Relaxed crystal structures

CoMnFeCrN4 (P4/nmm), relaxed in r2SCAN:
{"group": "P4/nmm", "origin": 2, "cell": {"a": 4.127, "c": 8.178}, "sites": [["Co", "2c", 0.25, 0.25, 0.2533], ["Mn", "2a", 0.75, 0.25, 0], ["Fe", "2b", 0.75, 0.25, 0.5], ["Cr", "2c", 0.25, 0.25, 0.7507], ["N", "2c", 0.25, 0.25, 0.4988], ["N", "2c", 0.25, 0.25, 1.0042], ["N", "4f", 0.75, 0.25, 0.2459]]}

CoMnFeCrN4 (I-4), relaxed in r2SCAN:
{"group": "I-4", "cell": {"a": 4.386, "c": 8.832}, "sites": [["Cr", "2a", 0, 0, 0], ["Fe", "2b", 0, 0, 0.5], ["Co", "2c", 0, 0.5, 0.25], ["Mn", "2d", 0, 0.5, 0.75], ["N", "8g", 0.2431, 0.2319, 0.1228]]}

CoMnFeCrN4 (P3m1), relaxed in r2SCAN:
{"group": "P3m1", "cell": {"a": 2.953, "c": 9.835}, "sites": [["N", "1a", 0, 0, 0], ["Cr", "1c", "2/3", "1/3", 0.0925], ["N", "1b", "1/3", "2/3", 0.2315], ["Mn", "1a", 0, 0, 0.3411], ["N", "1c", "2/3", "1/3", 0.4538], ["Co", "1b", "1/3", "2/3", 0.5709], ["N", "1b", "1/3", "2/3", 0.7575], ["Fe", "1a", 0, 0, 0.8155]]}

CoMnFeCrN4 (Pc), relaxed in r2SCAN:
{"group": "Pn", "cell": {"a": 6.25, "b": 5.432, "c": 5.106, "beta": 90.14}, "sites": [["Cr", "2a", 0.125, 0.8297, 0], ["Mn", "2a", 0.3728, 0.3342, -0.0015], ["Fe", "2a", 0.6217, 0.84, 0.0004], ["Co", "2a", 0.8763, 0.3369, -0.0028], ["N", "2a", 0.1235, 0.8226, 0.3592], ["N", "2a", 0.3855, 0.3231, 0.3738], ["N", "2a", 0.6272, 0.8509, 0.3873], ["N", "2a", 0.8631, 0.329, 0.384]]}

CoMnFeCrN4 (I-4), relaxed in r2SCAN:
{"group": "I-4", "cell": {"a": 4.417, "c": 8.74}, "sites": [["Cr", "2a", 0, 0, 0], ["Mn", "2b", 0, 0, 0.5], ["Co", "2c", 0, 0.5, 0.25], ["Fe", "2d", 0, 0.5, 0.75], ["N", "8g", 0.2396, 0.2423, 0.1175]]}

CoMnFeCrN4 (Pmma), relaxed in r2SCAN:
{"group": "Pmma", "cell": {"a": 4.09, "b": 4.087, "c": 53.333}, "sites": [["Co", "2e", 0.25, 0, 0.0132], ["Co", "2f", 0.25, 0.5, 0.9869], ["Fe", "2f", 0.25, 0.5, 0.0387], ["Fe", "2e", 0.25, 0, 0.9614], ["Co", "2e", 0.25, 0, 0.0654], ["Co", "2f", 0.25, 0.5, 0.9346], ["Fe", "2f", 0.25, 0.5, 0.0901], ["Fe", "2e", 0.25, 0, 0.9099], ["Cr", "2e", 0.25, 0, 0.1271], ["Mn", "2f", 0.25, 0.5, 0.8769], ["N", "2f", 0.25, 0.5, 0.1267], ["N", "2e", 0.25, 0, 0.8735], ["Cr", "2f", 0.25, 0.5, 0.1651], ["Mn", "2e", 0.25, 0, 0.835], ["N", "2e", 0.25, 0, 0.1647], ["N", "2f", 0.25, 0.5, 0.8332], ["Cr", "2e", 0.25, 0, 0.2047], ["Mn", "2f", 0.25, 0.5, 0.7951], ["N", "2f", 0.25, 0.5, 0.2053], ["N", "2e", 0.25, 0, 0.7967], ["Cr", "2f", 0.25, 0.5, 0.2441], ["Mn", "2e", 0.25, 0, 0.7561], ["N", "2e", 0.25, 0, 0.2425], ["N", "2f", 0.25, 0.5, 0.757], ["N", "2f", 0.25, 0.5, 0.2827], ["N", "2f", 0.25, 0.5, 0.3033], ["N", "2e", 0.25, 0, 0.6648], ["N", "2e", 0.25, 0, 0.6443], ["N", "2f", 0.25, 0.5, 0.3913], ["N", "2f", 0.25, 0.5, 0.4118], ["N", "2e", 0.25, 0, 0.5523], ["N", "2e", 0.25, 0, 0.5318]]}
